Relaxed point defects in TlGa3N4 (I-42m)

Each is one defect in a periodic cell, named by the atoms that it adds and removes. Nearby atoms may have rearranged, and its site needn't be the most stable one. Unless it was free, the lattice is the bulk crystal's, which may come from another functional.

One interstitial N atom (Ga30N41Tl10, charge -3), loosely relaxed in r2SCAN:
81
Lattice="4.6768 0 9.2669 -9.3536 4.6768 0 -4.6768 -9.3536 0" pbc="T T T"
N -2.378 -4.677 -0.001
Tl -9.363 -4.615 0.006
Ga -2.352 -2.532 0.007
Ga -7.01 -2.333 0.012
Tl -4.658 -0.08 0.001
Tl -0.003 -0.002 0.001
N -10.616 -5.965 1.249
N -5.973 -5.996 1.246
N -12.712 -3.369 1.232
N -1.31 -1.311 1.247
N -7.979 -3.444 1.273
N -6.051 -1.219 1.286
N -8.059 1.321 1.255
N -3.408 1.263 1.251
N -10.428 -1.49 1.426
N -3.594 -3.146 1.46
Ga -2.339 -4.669 2.077
Ga -4.671 -7.033 2.266
Ga -11.679 -4.674 2.292
Ga -6.966 -4.703 2.331
Ga -7.061 0.045 2.348
Ga -2.365 -0.034 2.305
Ga -9.356 2.348 2.299
Ga -4.68 2.316 2.313
Ga -9.211 -2.428 2.414
Ga -4.826 -2.224 2.445
N -8.276 -5.775 3.344
N -3.648 -5.706 3.291
N -1.038 -3.652 3.323
N -1.034 1.019 3.331
N -10.379 -3.695 3.382
N 1.07 -1.062 3.37
N -5.739 1.073 3.402
N -5.809 -3.595 3.468
N -8.239 -1.066 3.462
N -3.668 -0.968 3.458
Tl -2.375 -7.027 4.501
Tl -2.342 -2.364 4.541
Tl -6.928 -7.002 4.594
Ga -9.338 -4.735 4.585
Ga -4.655 -4.657 4.598
Ga -0.026 -4.704 4.639
Ga -0.003 -0.022 4.612
Ga -4.683 0.079 4.717
Tl -7.047 2.301 4.712
Tl -7.009 -2.277 4.829
N -1.145 -5.771 5.823
N -8.32 -3.717 5.844
N -5.731 3.659 5.84
N -3.64 -8.311 5.863
N -5.681 -5.712 5.889
N 1.016 -3.666 5.938
N -3.616 -3.61 5.871
N -1.065 -1.064 5.863
N -3.535 1.122 5.871
N -5.695 -0.974 5.994
Ga -0.153 -7.151 6.852
Ga -4.66 -7.022 6.948
Ga -2.353 -4.693 6.933
Ga -0.05 -2.37 6.941
Ga 2.29 -0.075 6.931
Ga -2.32 0.01 6.943
Ga -4.545 2.473 6.886
Ga -6.964 -4.614 6.951
Ga -4.624 -2.302 6.958
Ga -7.028 0.012 7.201
N -8.262 -1.533 7.801
N -5.764 1.52 7.855
N -1.39 -8.156 8
N -3.398 -5.963 8.014
N -1.324 -3.408 8.004
N -5.93 -3.319 8.001
N 1.26 -1.368 7.991
N -3.346 -1.267 8.012
N -1.26 1.277 8.012
N -3.29 3.469 8.012
Ga -2.356 -7.032 9.261
Tl 0.044 -4.68 9.262
Ga -7.009 -2.136 9.255
Tl -4.729 0.012 9.261
Ga -2.317 2.342 9.259

One interstitial N atom (Ga30N41Tl10, charge +2, atomic moments summing to 0.7 μB), loosely relaxed in r2SCAN:
81
Lattice="4.6768 0 9.2669 -9.3536 4.6768 0 -4.6768 -9.3536 0" pbc="T T T"
Ga -7.031 -7.008 0.001
Tl -4.68 -4.698 0.009
Ga -2.372 -2.383 0.005
Tl -4.663 -0.015 0.004
Ga -6.96 2.319 0.002
N -3.97 -7.829 1.163
N -10.543 -6.023 1.247
N -12.173 -3.521 1.154
N -10.631 -1.288 1.239
N -6.072 -5.88 1.268
N -8.081 -3.353 1.25
N -3.402 -3.405 1.266
N -5.953 -1.295 1.259
N -1.286 -1.314 1.28
N -8.022 1.291 1.264
N -3.35 1.261 1.253
Ga -2.346 -4.68 2.294
Ga -7.079 -4.604 2.343
Ga -9.335 -2.324 2.317
Ga -4.683 -2.345 2.327
Ga -6.988 -0.016 2.325
Ga -2.344 -0.014 2.331
Ga -9.316 2.318 2.314
Ga -4.605 2.285 2.333
Ga -5.011 -6.809 2.535
Ga -11.442 -4.902 2.493
N -1.032 -3.65 3.341
N -8.305 -5.728 3.399
N -3.654 -5.736 3.363
N -10.347 -3.628 3.41
N -5.732 -3.623 3.385
N -8.291 -1.053 3.372
N -3.614 -1.073 3.372
N 1.086 -1.047 3.364
N -5.7 1.036 3.376
N -1.102 1.048 3.425
Tl -2.334 -7.011 4.621
Ga -4.668 -4.642 4.649
Tl -7.001 -2.321 4.645
Tl -2.286 -2.342 4.601
Ga -9.344 -0.005 4.618
Ga -4.658 -0.023 4.624
Ga 0.014 0.003 4.627
Ga -9.318 -4.676 4.687
Tl -6.989 2.291 4.663
Tl -2.385 2.356 4.721
N -3.625 -8.294 5.867
N -5.698 -5.724 5.892
N -1.029 -5.736 5.876
N -8.274 -3.624 5.916
N -3.568 -3.629 5.859
N 1.05 -3.633 5.888
N -1.017 -1.059 5.88
N -5.701 -1.044 5.894
N -3.621 1.016 5.905
N -5.714 3.62 5.914
Ga -4.659 -7.017 6.945
Ga -6.972 -4.667 6.933
Ga -2.306 -4.683 6.935
Ga -9.336 -2.335 6.929
Ga -4.585 -2.329 6.88
Ga -6.998 0.02 6.924
Ga -2.295 -0.016 6.943
Ga 2.293 -0.007 6.906
Ga -4.668 2.289 6.928
Ga 0.007 -2.347 6.953
N -5.851 -3.403 7.921
N -1.307 -8.045 7.98
N -3.364 -5.973 7.982
N -1.27 -3.405 8.009
N -8.044 -1.277 7.983
N -3.35 -1.293 7.993
N 1.305 -1.298 8.005
N -5.954 1.278 8.021
N -1.26 1.278 7.997
N -3.337 3.37 7.997
Ga -6.744 -2.177 9.012
Tl -4.901 4.445 9.014
Tl -4.592 0.032 9.248
Tl -4.615 -4.684 9.251
Ga -2.314 -2.339 9.261

One interstitial N atom (Ga30N41Tl10, charge -2, atomic moments summing to 0.7 μB), loosely relaxed in r2SCAN:
81
Lattice="4.6768 0 9.2669 -9.3536 4.6768 0 -4.6768 -9.3536 0" pbc="T T T"
Ga -7.042 -7.034 -0.001
Tl -9.362 -4.622 0.004
Ga -2.352 -2.502 0.003
Ga -7.01 -2.334 0.008
Tl -4.658 -0.067 0
Tl -0.003 -0.005 0.002
N -12.714 -3.369 1.237
N -1.314 -1.314 1.25
N -10.615 -5.961 1.254
N -5.979 -5.995 1.252
N -7.986 -3.438 1.267
N -6.043 -1.225 1.277
N -8.051 1.322 1.259
N -3.411 1.268 1.259
N -3.597 -3.193 1.413
N -10.426 -1.457 1.39
Ga -2.338 -4.674 2.105
Ga -4.674 -7.034 2.274
Ga -11.676 -4.672 2.296
Ga -6.98 -4.7 2.334
Ga -7.047 0.043 2.347
Ga -2.366 -0.03 2.306
Ga -9.353 2.349 2.302
Ga -4.68 2.324 2.322
Ga -9.209 -2.412 2.401
Ga -4.823 -2.241 2.422
N -3.643 -5.707 3.293
N -1.042 -3.651 3.322
N -1.038 1.019 3.336
N -8.284 -5.762 3.359
N -10.375 -3.673 3.377
N 1.072 -1.059 3.37
N -3.668 -0.993 3.439
N -5.734 1.069 3.402
N -5.802 -3.599 3.455
N -8.241 -1.059 3.451
Tl -2.376 -7.024 4.518
Tl -6.937 -7.003 4.598
Ga -9.344 -4.719 4.602
Ga -4.658 -4.66 4.599
Ga -0.023 -4.701 4.636
Tl -2.339 -2.363 4.554
Ga -0.001 -0.02 4.614
Ga -4.681 0.063 4.704
Tl -7.039 2.306 4.7
Tl -7.008 -2.285 4.802
N -1.14 -5.76 5.83
N -3.636 -8.312 5.866
N -5.686 -5.711 5.888
N -8.327 -3.687 5.867
N 1.024 -3.663 5.934
N -3.622 -3.61 5.87
N -1.059 -1.066 5.863
N -3.543 1.107 5.87
N -5.723 3.647 5.86
N -5.704 -0.983 5.986
Ga -0.164 -7.131 6.868
Ga -4.662 -7.021 6.947
Ga -2.362 -4.689 6.932
Ga -0.042 -2.367 6.938
Ga 2.294 -0.069 6.937
Ga -2.314 0.008 6.938
Ga -4.54 2.454 6.896
Ga -6.968 -4.619 6.952
Ga -4.629 -2.306 6.954
Ga -7.026 0.011 7.159
N -8.273 -1.497 7.847
N -5.76 1.485 7.889
N -1.386 -8.15 8.009
N -3.4 -5.962 8.014
N -1.323 -3.405 7.999
N -5.936 -3.321 8
N 1.265 -1.365 7.994
N -3.345 -1.272 8.004
N -1.26 1.277 8.01
N -3.293 3.462 8.015
N 2.308 -4.696 9.246
Tl 0.001 -4.68 9.265
Ga -7.008 -2.176 9.256
Tl -4.68 0.011 9.26
Ga -2.309 2.345 9.262

One interstitial Ga atom (Ga31N40Tl10, charge +3), loosely relaxed in r2SCAN:
81
Lattice="4.6768 0 9.2669 -9.3536 4.6768 0 -4.6768 -9.3536 0" pbc="T T T"
Ga -11.665 -2.37 0.008
Ga -7.032 -2.311 0.011
Ga -7.016 2.34 -0.001
N -12.717 -3.439 1.234
N -8.095 -3.37 1.239
N -10.611 -1.302 1.237
N -5.995 -1.23 1.24
N -10.633 -5.974 1.252
N -5.903 -5.911 1.294
N -3.446 -3.439 1.307
N -1.322 -1.319 1.271
N -8.073 1.309 1.263
N -3.354 1.324 1.262
Ga -4.677 -4.675 2.098
Ga -4.645 -7.244 2.335
Ga -11.667 -4.708 2.316
Ga -7.246 -4.67 2.338
Ga -2.107 -4.69 2.347
Ga -9.354 -2.339 2.325
Ga -4.713 -2.105 2.339
Ga -7.043 0.037 2.325
Ga -2.337 0.007 2.3
Ga -4.701 2.313 2.307
Ga -9.332 2.365 2.321
N -5.719 -3.652 3.346
N -8.355 -5.774 3.403
N -3.643 -5.708 3.356
N -10.4 -3.63 3.369
N -0.994 -3.593 3.416
N -8.307 -1.052 3.377
N -3.603 -1 3.397
N 1.061 -1.039 3.379
N -5.735 1.045 3.377
N -1.071 1.011 3.401
Ga -9.384 -4.703 4.647
Tl -2.332 -2.316 4.637
Ga -4.67 0.038 4.643
Ga 0.011 -0.013 4.647
Tl -7.009 2.346 4.635
Tl -2.289 -7.077 4.688
Tl -7.057 -2.292 4.684
Ga -9.325 0.007 4.665
Tl -2.342 2.327 4.656
Ga -4.694 -4.678 4.777
N -3.633 -8.3 5.902
N -5.743 -5.749 5.928
N -1.045 -5.722 5.904
N -8.291 -3.662 5.862
N -3.624 -3.593 5.895
N 1.058 -3.621 5.923
N -5.694 -1.061 5.865
N -1.061 -1.026 5.885
N -3.637 1.063 5.908
N -5.743 3.63 5.917
Ga -2.386 -4.678 6.919
Ga -9.354 -2.411 6.912
Ga 0.003 -2.273 6.911
Ga -6.944 0.01 6.907
Ga -4.679 -7.029 6.971
Ga -7.027 -4.688 6.971
Ga -4.675 -2.326 6.968
Ga -2.346 0.012 6.953
Ga 2.331 -0.007 6.971
Ga -4.685 2.344 6.959
N -7.985 -1.37 7.932
N -1.274 -8.068 8.019
N -3.374 -5.96 8.008
N -5.961 -3.395 7.995
N -1.35 -3.322 7.951
N -3.385 -1.285 8.003
N 1.276 -1.292 8.028
N -5.973 1.275 8.023
N -1.296 1.29 8.01
N -3.391 3.378 8.008
Tl 0.015 -4.675 8.714
Tl -4.701 -4.693 9.241
Tl -4.636 0.019 9.25
Ga -2.326 -7.007 9.25
Ga 2.329 -2.348 9.258
Tl 0.011 0.049 9.251
Tl -4.69 4.622 9.253

One interstitial Ga atom (Ga31N40Tl10, charge +1), loosely relaxed in r2SCAN:
81
Lattice="4.6768 0 9.2669 -9.3536 4.6768 0 -4.6768 -9.3536 0" pbc="T T T"
N -5.972 -5.968 1.241
N -8.049 -3.412 1.228
N -3.429 -3.36 1.232
N -5.961 -1.281 1.235
N -1.337 -1.232 1.237
N -10.685 -5.975 1.259
N -12.727 -3.35 1.255
N -10.648 -1.269 1.345
N -3.408 1.325 1.255
N -8.092 1.31 1.37
Ga -9.371 0.016 2.039
Ga -4.719 -7.037 2.297
Ga -11.7 -4.657 2.297
Ga -7 -4.69 2.3
Ga -2.589 -4.671 2.339
Ga -9.345 -2.547 2.332
Ga -4.694 -2.324 2.311
Ga -0.038 -2.092 2.346
Ga -6.803 0.025 2.347
Ga -2.384 0.041 2.312
Ga -4.668 2.385 2.309
N -1.056 -3.649 3.324
N -8.343 -1.01 3.336
N -3.714 -5.772 3.401
N -8.305 -5.694 3.366
N -10.437 -3.66 3.402
N -5.735 -3.619 3.354
N -3.649 -1.039 3.367
N 1.061 -0.965 3.402
N -5.668 1.105 3.416
N -1.08 1.052 3.365
Tl -7.028 -6.995 4.626
Tl -2.358 -7.012 4.646
Ga -9.355 -4.678 4.641
Ga -4.73 -4.694 4.637
Ga -0.007 0.061 4.639
Tl -7.029 2.37 4.631
Ga -0.037 -4.667 4.746
Tl -6.995 -2.372 4.663
Tl -2.387 -2.288 4.679
Ga -4.657 0.019 4.66
N -3.637 -3.665 5.848
N -3.656 -8.271 5.908
N -5.761 -5.712 5.912
N -1.076 -5.735 5.919
N -8.324 -3.616 5.895
N 1.025 -3.588 5.879
N -5.735 -1.033 5.891
N -1.023 -1.037 5.859
N -3.629 1.069 5.914
N -5.75 3.668 5.876
Ga -4.688 -2.393 6.895
Ga -7.073 0.012 6.904
Ga -2.285 0.022 6.902
Ga 2.316 0.023 6.943
Ga -4.694 2.409 6.903
Ga -4.699 -6.99 6.957
Ga -0.012 -7.016 6.961
Ga -7.038 -4.67 6.964
Ga -2.362 -4.672 6.957
Ga -0.011 -2.312 6.954
N -3.306 -1.372 7.871
N -6.06 1.38 7.904
N -1.312 -8.049 7.998
N -3.403 -5.956 8.001
N -5.97 -3.373 8.005
N -1.296 -3.38 7.988
N -8.062 -1.274 7.996
N 1.271 -1.266 7.995
N -1.314 1.3 8.015
N -3.419 3.397 8.016
Tl -4.671 0.005 8.748
Tl -0.01 -9.302 9.246
Tl -4.703 -4.702 9.246
Tl -0.036 -4.677 9.231
Ga -7.016 -2.317 9.248
Tl 0.016 0.032 9.243
Ga -2.354 -7.001 9.255
Ga -2.334 -2.339 9.251
Ga 2.312 -2.308 9.256
Ga -2.37 2.343 9.258

One interstitial Ga atom (Ga31N40Tl10, charge +2, atomic moments summing to 0.7 μB), loosely relaxed in r2SCAN:
81
Lattice="4.6768 0 9.2669 -9.3536 4.6768 0 -4.6768 -9.3536 0" pbc="T T T"
N -5.971 -5.965 1.242
N -8.051 -3.42 1.227
N -3.432 -3.359 1.232
N -5.955 -1.284 1.232
N -1.336 -1.225 1.234
N -10.69 -5.978 1.259
N -12.724 -3.345 1.256
N -10.62 -1.243 1.316
N -8.116 1.279 1.332
N -3.41 1.325 1.254
Ga -9.367 0.014 2.066
Ga -4.717 -7.032 2.298
Ga -11.702 -4.657 2.297
Ga -7.002 -4.693 2.304
Ga -2.586 -4.664 2.334
Ga -9.339 -2.55 2.331
Ga -4.694 -2.324 2.313
Ga -0.047 -2.092 2.34
Ga -6.8 0.013 2.343
Ga -2.383 0.047 2.313
Ga -4.671 2.384 2.308
N -1.055 -3.643 3.331
N -8.338 -1.015 3.344
N -3.702 -5.767 3.398
N -8.306 -5.699 3.367
N -10.437 -3.655 3.398
N -5.736 -3.618 3.357
N -3.647 -1.038 3.367
N 1.06 -0.977 3.395
N -5.678 1.103 3.411
N -1.077 1.055 3.366
Tl -7.026 -6.995 4.626
Tl -2.357 -7.014 4.648
Ga -9.355 -4.677 4.639
Ga -4.726 -4.693 4.637
Ga -0.008 0.056 4.636
Tl -7.026 2.373 4.63
Tl -6.987 -2.38 4.672
Tl -2.393 -2.283 4.676
Ga -4.661 0.021 4.657
Ga -0.035 -4.667 4.758
N -3.654 -8.274 5.903
N -5.76 -5.711 5.91
N -1.079 -5.735 5.921
N -3.635 -3.655 5.851
N -8.325 -3.613 5.895
N 1.031 -3.583 5.883
N -5.735 -1.031 5.893
N -1.029 -1.042 5.857
N -3.632 1.069 5.914
N -5.752 3.666 5.875
Ga -4.692 -2.395 6.901
Ga -7.077 0.011 6.907
Ga -2.283 0.023 6.901
Ga 2.316 0.024 6.942
Ga -4.692 2.415 6.902
Ga -4.699 -6.993 6.952
Ga -0.016 -7.016 6.964
Ga -7.039 -4.67 6.963
Ga -2.365 -4.671 6.96
Ga -0.014 -2.312 6.956
N -3.315 -1.364 7.898
N -6.052 1.375 7.922
N -1.313 -8.051 8
N -3.405 -5.959 8
N -5.969 -3.376 8.009
N -1.299 -3.379 7.988
N -8.064 -1.273 7.998
N 1.273 -1.268 7.994
N -1.312 1.295 8.014
N -3.42 3.399 8.018
Tl -4.672 0.009 8.724
Tl -0.007 -9.296 9.247
Tl -4.704 -4.709 9.245
Tl -0.038 -4.677 9.232
Ga -7.017 -2.317 9.246
Tl 0.02 0.033 9.242
Ga -2.354 -6.999 9.256
Ga -2.332 -2.346 9.26
Ga 2.307 -2.303 9.262
Ga -2.367 2.344 9.251

One interstitial Tl atom (Ga30N40Tl11, charge +3), loosely relaxed in r2SCAN:
81
Lattice="4.6768 0 9.2669 -9.3536 4.6768 0 -4.6768 -9.3536 0" pbc="T T T"
Tl -4.713 -9.315 0.012
Ga -7.035 -6.999 0.017
Tl -9.344 -4.684 0.014
Tl -4.72 -4.682 0.012
Ga -6.998 -2.341 0.039
Ga -2.38 -2.314 0.047
Tl -4.653 0.025 0.027
N -3.401 -8.05 1.25
N -5.983 -5.962 1.272
N -10.645 -5.944 1.269
N -8.061 -3.388 1.271
N -3.433 -3.384 1.27
N -5.96 -1.264 1.277
N -1.322 -1.253 1.276
Tl -9.372 0.044 1.341
N -3.404 1.32 1.287
N -10.792 -1.401 1.423
N -7.929 1.459 1.471
Ga -4.72 -7.043 2.308
Ga -7.011 -4.683 2.331
Ga -11.695 -4.649 2.299
Ga -4.693 -2.328 2.344
Ga -2.382 0.031 2.342
Ga -4.668 2.386 2.337
Ga -2.578 -4.682 2.413
Ga -9.354 -2.512 2.401
Ga -0.031 -2.1 2.431
Ga -6.817 0.021 2.437
N -1.084 -3.626 3.316
N -8.313 -1.031 3.348
N -3.728 -5.795 3.428
N -8.305 -5.698 3.403
N -10.443 -3.658 3.424
N -5.738 -3.617 3.388
N -3.64 -1.051 3.402
N 1.083 -0.947 3.43
N -1.083 1.05 3.39
N -5.653 1.112 3.468
Tl -7.01 -6.985 4.629
Ga -4.738 -4.717 4.642
Ga -0.059 -4.674 4.623
Tl -7.032 -2.369 4.648
Ga 0.02 0.078 4.648
Tl -7.025 2.383 4.645
Tl -2.36 -7.018 4.663
Ga -9.363 -4.657 4.65
Tl -2.352 -2.315 4.668
Ga -4.643 0.013 4.668
N -3.596 -3.713 5.827
N 0.962 -3.576 5.816
N -0.983 -1.057 5.84
N -3.659 -8.257 5.936
N -5.769 -5.713 5.935
N -1.055 -5.729 5.888
N -8.322 -3.61 5.915
N -5.731 -1.039 5.94
N -5.78 3.715 5.878
N -3.629 1.064 5.977
Ga -4.682 -2.553 6.861
Ga -7.246 0.007 6.857
Ga -2.136 0.034 6.883
Ga -4.695 2.544 6.891
Ga -4.679 -6.966 6.979
Ga -0.043 -7.021 6.959
Ga -7.045 -4.667 6.975
Ga -2.321 -4.691 6.963
Ga -0.011 -2.325 6.97
Ga 2.291 0.038 6.979
N -3.246 -1.429 7.829
Tl -4.7 -0.021 7.949
N -6.127 1.419 7.858
N -1.319 -8.051 8.025
N -3.385 -5.942 8.022
N -5.97 -3.396 8.022
N -1.296 -3.379 8.016
N -8.104 -1.28 8.005
N 1.272 -1.283 8.026
N -1.274 1.307 8.042
N -3.414 3.414 8.041
Ga -7.05 -2.339 9.237
Ga -2.331 2.374 9.264

One interstitial Tl atom (Ga30N40Tl11, charge +1), loosely relaxed in r2SCAN:
81
Lattice="4.6768 0 9.2669 -9.3536 4.6768 0 -4.6768 -9.3536 0" pbc="T T T"
Tl -9.38 -4.701 0.021
Ga -11.655 -2.354 0.047
Ga -2.311 -2.305 0.005
Tl -9.326 0.013 0.036
Tl -4.707 0.02 0.02
Ga -7.022 2.34 0.02
Tl -9.326 4.668 0.019
Ga -7.047 -2.33 0.052
N -10.651 -5.984 1.282
Tl -4.714 -4.619 1.341
N -12.716 -3.395 1.285
N -8.092 -3.403 1.285
N -10.627 -1.277 1.292
N -5.985 -1.281 1.29
N -1.268 -1.276 1.278
N -8.061 1.306 1.294
N -3.394 1.282 1.264
N -6.135 -6.132 1.442
N -3.2 -3.194 1.495
Ga -11.671 -4.693 2.34
Ga 0.031 -2.304 2.344
Ga -7.041 0.01 2.347
Ga -2.316 0.019 2.311
Ga -4.717 2.288 2.32
Ga -4.667 -7.185 2.401
Ga -7.247 -4.72 2.417
Ga -2.135 -4.651 2.434
Ga -9.357 -2.341 2.353
Ga -4.667 -2.109 2.438
N -5.743 -3.645 3.313
N -8.406 -5.814 3.44
N -3.623 -5.715 3.354
N -10.401 -3.63 3.396
N -8.305 -1.061 3.408
N 1.065 -1.035 3.411
N -3.573 -0.946 3.447
N -5.753 1.032 3.399
N -1.066 1.01 3.434
N -0.952 -3.581 3.475
Ga -4.723 -4.688 4.619
Tl -2.335 -7.034 4.653
Ga -9.409 -4.733 4.654
Tl -7.009 -2.338 4.655
Tl -2.331 -2.312 4.654
Ga -9.3 -0.001 4.687
Ga 0.013 0.008 4.656
Ga -4.645 0.067 4.658
Tl -7.007 2.345 4.653
Tl -2.346 2.323 4.671
N -8.26 -3.736 5.83
N -3.704 -3.597 5.825
N -5.638 -1.072 5.848
N -3.628 -8.3 5.917
N -5.713 -5.739 5.895
N -1.081 -0.975 5.885
N -3.648 1.082 5.945
N -5.756 3.625 5.949
N -1.029 -5.727 5.95
N 1.065 -3.635 5.99
Ga -2.537 -4.677 6.863
Ga -9.327 -2.554 6.861
Ga -0.012 -2.158 6.904
Ga -6.799 0.004 6.894
Ga -4.698 -7.032 6.961
Ga -6.978 -4.705 6.967
Ga -4.67 -2.34 6.975
Ga -2.369 0.026 6.981
Ga 2.325 0 6.978
Ga -4.665 2.373 6.99
N -7.884 -1.468 7.819
N -1.456 -3.257 7.853
N -1.275 -8.079 8.018
N -3.407 -5.97 8.005
Tl -0.004 -4.716 8.005
N -5.953 -3.394 8.025
N -3.393 -1.291 8.031
N 1.273 -1.275 8.04
N -5.943 1.297 8.043
N -1.308 1.295 8.023
N -3.366 3.399 8.024
Ga -2.364 -7.043 9.243

One interstitial Tl atom (Ga30N40Tl11, charge +2, atomic moments summing to 0.7 μB), loosely relaxed in r2SCAN:
81
Lattice="4.6768 0 9.2669 -9.3536 4.6768 0 -4.6768 -9.3536 0" pbc="T T T"
Tl -13.998 -4.683 0.018
Tl -9.372 -4.703 0.017
Ga -11.657 -2.349 0.027
Ga -7.042 -2.338 0.036
Ga -2.318 -2.312 0.026
Tl -9.322 0.014 0.036
Tl -4.707 0.015 0.019
Ga -7.021 2.339 0.021
N -10.648 -5.977 1.276
Tl -4.691 -4.62 1.345
N -12.718 -3.388 1.277
N -8.092 -3.402 1.278
N -10.628 -1.275 1.286
N -5.986 -1.281 1.285
N -1.258 -1.262 1.274
N -8.063 1.306 1.295
N -3.401 1.277 1.256
N -6.139 -6.13 1.479
N -3.19 -3.181 1.545
Ga -11.671 -4.69 2.332
Ga -9.356 -2.343 2.349
Ga 0.026 -2.301 2.343
Ga -7.046 0.008 2.346
Ga -2.32 0.02 2.309
Ga -4.712 2.291 2.314
Ga -4.671 -7.181 2.401
Ga -7.236 -4.711 2.421
Ga -2.137 -4.656 2.446
Ga -4.679 -2.115 2.449
N -5.75 -3.639 3.329
N -8.405 -5.814 3.439
N -3.62 -5.721 3.359
N -10.4 -3.632 3.395
N -8.302 -1.069 3.41
N 1.069 -1.031 3.408
N -3.576 -0.941 3.447
N -5.754 1.034 3.397
N -1.065 1.006 3.437
N -0.949 -3.577 3.48
Ga -4.722 -4.69 4.626
Tl -2.332 -2.305 4.648
Tl -7.003 2.352 4.641
Tl -2.341 -7.054 4.653
Ga -9.409 -4.738 4.651
Tl -7.015 -2.331 4.683
Ga -9.3 0 4.68
Ga 0.012 0.007 4.659
Ga -4.643 0.072 4.658
Tl -2.346 2.321 4.664
N -8.263 -3.741 5.827
N -3.701 -3.593 5.814
N -5.637 -1.067 5.843
N -3.626 -8.302 5.924
N -5.715 -5.748 5.895
N -1.034 -5.732 5.939
N -1.083 -0.971 5.883
N -3.648 1.089 5.947
N -5.761 3.624 5.949
N 1.066 -3.629 5.984
Ga -2.535 -4.676 6.858
Ga -9.336 -2.557 6.861
Ga -0.017 -2.166 6.903
Ga -6.807 0.008 6.894
Ga -4.698 -7.035 6.967
Ga -6.981 -4.706 6.967
Ga -4.668 -2.34 6.972
Ga -2.371 0.024 6.981
Ga 2.321 -0.005 6.99
Ga -4.67 2.373 6.993
N -1.47 -3.246 7.814
N -7.868 -1.487 7.775
N -1.277 -8.081 8.027
N -3.4 -5.972 8.007
Tl -0.003 -4.722 7.984
N -5.942 -3.405 8.022
N -3.399 -1.285 8.034
N -1.305 1.29 8.028
N -3.37 3.398 8.028
N 1.271 -1.285 8.05
N -5.947 1.295 8.054
Ga -2.355 -7.029 9.26

N in place of one Ga atom (Ga29N41Tl10, charge +2), loosely relaxed in r2SCAN:
80
Lattice="4.6768 0 9.2669 -9.3536 4.6768 0 -4.6768 -9.3536 0" pbc="T T T"
Ga -7.018 -7.054 0
Tl -9.364 -4.704 0.004
Ga -7.033 2.364 0.029
Tl -4.652 0.006 0.052
N -8.04 -3.406 1.223
N -10.63 -1.287 1.242
N -10.687 -5.957 1.331
N -5.951 -6.032 1.286
N -12.757 -3.409 1.253
N -3.399 -3.376 1.254
N -5.98 -1.269 1.261
N -1.294 -1.267 1.267
N -3.336 1.28 1.343
N -8.085 1.357 1.328
Ga -6.997 -4.688 2.308
Ga -2.337 -4.673 2.294
Ga -9.336 -2.348 2.293
Ga -4.695 -2.335 2.317
Ga -7.036 0.008 2.334
Ga -4.612 -7.037 2.35
Ga -11.718 -4.62 2.364
Ga -0.076 -2.311 2.367
Ga -2.323 -0.064 2.387
Ga -4.68 2.339 2.353
N -8.27 -5.745 3.383
N -3.613 -5.723 3.377
N -10.38 -3.634 3.373
N -5.725 -3.629 3.364
N -1.066 -3.635 3.387
N -8.309 -1.069 3.368
N -3.651 -1.055 3.401
N -5.753 1.064 3.393
N 0.845 -0.855 3.665
N -0.85 0.851 3.663
Tl -6.992 -7.01 4.648
Tl -2.341 -7.035 4.603
Ga -9.329 -4.681 4.633
Ga -4.666 -4.655 4.621
Tl -7.008 -2.34 4.635
Tl -2.332 -2.326 4.628
Ga -9.369 -0.033 4.621
N -0.008 0.004 4.641
Ga -4.699 0.006 4.651
Tl -7.037 2.335 4.651
N -0.851 -0.838 5.607
N 0.843 0.853 5.6
N -1.083 -5.758 5.875
N -5.714 -5.704 5.879
N 1.039 -3.656 5.874
N -8.3 -3.63 5.892
N -3.612 -3.599 5.885
N -5.734 -1.046 5.905
N -3.629 1.072 5.874
N -5.721 3.616 5.865
Ga -4.739 -7.026 6.913
Ga -2.347 -4.684 6.934
Ga -9.371 -2.356 6.93
Ga 0.06 -2.33 6.9
Ga 2.302 -0.072 6.879
Ga -2.314 0.085 6.91
Ga -7.009 -4.662 6.951
Ga -4.668 -2.318 6.951
Ga -7.025 -0.017 6.964
Ga -4.68 2.341 6.95
N -1.364 -8.098 7.933
N -1.276 -3.355 7.943
N -3.396 -6.024 7.97
N -5.945 -3.387 8.011
N -8.092 -1.311 8.005
N -3.321 -1.253 7.951
N 1.272 -1.279 7.994
N -5.969 1.29 8.007
N -1.273 1.293 8.033
N -3.382 3.39 8.002
Tl -0.025 -9.35 9.217
Ga -2.317 -2.325 9.24
Tl -0.005 -4.679 9.263
Ga -7.012 -2.339 9.26
Ga 2.333 -2.34 9.264
Tl -4.648 0.021 9.266
